Relaxed structures: Pnma PtSi(101) on R3m InSe(0001)

2 cells of PtSi(101) on 4 of InSe(0001), with [010] along [10-10]; the film is strained by −1.5% and −3.4% in the plane and +2.6% along its normal. The learned potential PET-MAD placed the film on the substrate, for up to three pairs of terminations. DFT then relaxed up to 6 Å on each side of the interface, with the rest of the substrate held and the rest of the film rigid, and the same atoms of each slab alone.

The interface (24 In, 24 Pt, 24 Se and 24 Si atoms), relaxed in r2SCAN+rVV10:
96
Lattice="0 6.9663 0 -8.044 0 0 0 0 50.4" pbc="T T F"
Se -8.039 0.006 7.394
Se -4.017 0.006 7.394
Se -6.028 3.489 7.394
Se -2.006 3.489 7.394
In -8.039 2.328 8.667
In -4.017 2.328 8.667
In -6.028 5.812 8.667
In -2.006 5.812 8.667
In -4.022 2.322 11.462
In 0 2.322 11.462
In -6.033 5.805 11.462
In -2.011 5.805 11.462
Se -4.022 0 12.733
Se 0 0 12.733
Se -6.033 3.483 12.733
Se -2.011 3.483 12.733
Se -4.022 2.322 15.837
Se 0 2.322 15.837
Se -6.033 5.805 15.837
Se -2.011 5.805 15.837
In -6.033 1.161 17.107
In -2.011 1.161 17.107
In -4.022 4.644 17.107
In 0 4.644 17.107
In -6.033 1.161 19.895
In -2.011 1.161 19.895
In -4.022 4.644 19.895
In 0 4.644 19.895
Se -4.022 2.322 21.165
Se 0 2.322 21.165
Se -6.033 5.805 21.165
Se -2.011 5.805 21.165
Se -6.033 1.161 24.269
Se -2.011 1.161 24.269
Se -4.022 4.644 24.269
Se 0 4.644 24.269
In -0.004 0.017 25.537
In -6.025 3.482 25.499
In -4.005 6.962 25.548
In -2.027 3.476 25.56
In -8.042 0.046 28.335
In -6.019 3.526 28.251
In -2.138 3.407 28.383
In -3.849 6.921 28.364
Se -0.045 4.626 29.43
Se -5.9 1.168 29.515
Se -4.138 4.644 29.716
Se -1.922 1.136 29.854
Pt -5.79 1.141 32.198
Si -7.348 2.934 32.303
Pt -1.67 2.879 32.282
Pt -5.703 4.642 32.286
Si -7.36 6.33 32.306
Pt -1.678 6.382 32.276
Si -3.986 2.862 32.9
Si -3.985 6.406 32.909
Si -1.97 4.632 33.815
Si -1.97 1.147 33.87
Si -6.654 1.146 34.426
Si -6.625 4.632 34.476
Pt -4.289 1.153 34.72
Pt -4.236 4.634 34.734
Pt -0.201 2.895 34.763
Pt -0.206 6.364 34.764
Pt -1.874 1.145 36.318
Pt -1.877 4.628 36.316
Pt -5.91 2.899 36.354
Pt -5.909 6.377 36.353
Si -3.541 2.886 36.513
Si -3.541 6.375 36.511
Si -0.217 2.88 37.177
Si -0.217 6.363 37.177
Si -6.242 1.157 38.004
Si -6.242 4.64 38.004
Si -2.888 1.15 38.656
Si -2.888 4.634 38.656
Pt -0.514 1.143 38.826
Pt -0.514 4.626 38.826
Pt -4.534 2.896 38.873
Pt -4.534 6.379 38.873
Pt -6.235 1.151 40.416
Pt -2.17 2.89 40.43
Pt -6.235 4.634 40.416
Pt -2.17 6.373 40.43
Si -7.824 2.892 40.765
Si -7.824 6.375 40.765
Si -4.455 2.889 41.36
Si -4.455 6.372 41.36
Si -2.398 1.149 42.312
Si -2.398 4.632 42.312
Pt -4.721 1.147 42.879
Pt -0.665 2.894 42.916
Pt -4.721 4.63 42.879
Pt -0.665 6.378 42.916
Si -7.094 1.153 43.031
Si -7.094 4.636 43.031

The strained slab of Pnma PtSi(101) alone (24 Pt and 24 Si atoms), relaxed in r2SCAN+rVV10:
48
Lattice="0 6.9663 0 -8.044 0 0 0 0 25.6" pbc="T T F"
Si -7.3 6.366 7.223
Si -7.126 2.884 7.56
Pt -5.642 0.99 7.686
Pt -1.5 2.888 7.742
Pt -5.641 4.777 7.686
Pt -1.542 6.368 7.688
Si -3.861 2.887 8.278
Si -3.822 6.368 8.393
Si -1.799 1.132 9.265
Si -1.799 4.641 9.268
Si -6.505 1.117 9.862
Si -6.505 4.65 9.862
Pt -4.121 1.186 10.142
Pt -4.122 4.589 10.144
Pt -0.025 2.882 10.18
Pt -0.074 6.365 10.204
Pt -1.755 1.142 11.737
Pt -1.755 4.622 11.739
Pt -5.783 2.891 11.787
Pt -5.772 6.375 11.766
Si -3.409 2.884 11.936
Si -3.411 6.367 11.919
Si -0.09 2.875 12.587
Si -0.09 6.359 12.587
Si -6.115 1.152 13.415
Si -6.115 4.635 13.415
Si -2.761 1.146 14.066
Si -2.761 4.629 14.066
Pt -0.388 1.138 14.237
Pt -0.388 4.622 14.237
Pt -4.408 2.891 14.283
Pt -4.408 6.374 14.283
Pt -6.109 1.146 15.826
Pt -2.043 2.885 15.84
Pt -6.109 4.629 15.826
Pt -2.043 6.368 15.84
Si -7.697 2.887 16.175
Si -7.697 6.37 16.175
Si -4.328 2.884 16.77
Si -4.328 6.367 16.77
Si -2.271 1.145 17.722
Si -2.271 4.628 17.722
Pt -4.595 1.142 18.29
Pt -0.539 2.89 18.326
Pt -4.595 4.625 18.29
Pt -0.539 6.373 18.326
Si -6.967 1.149 18.441
Si -6.967 4.632 18.441
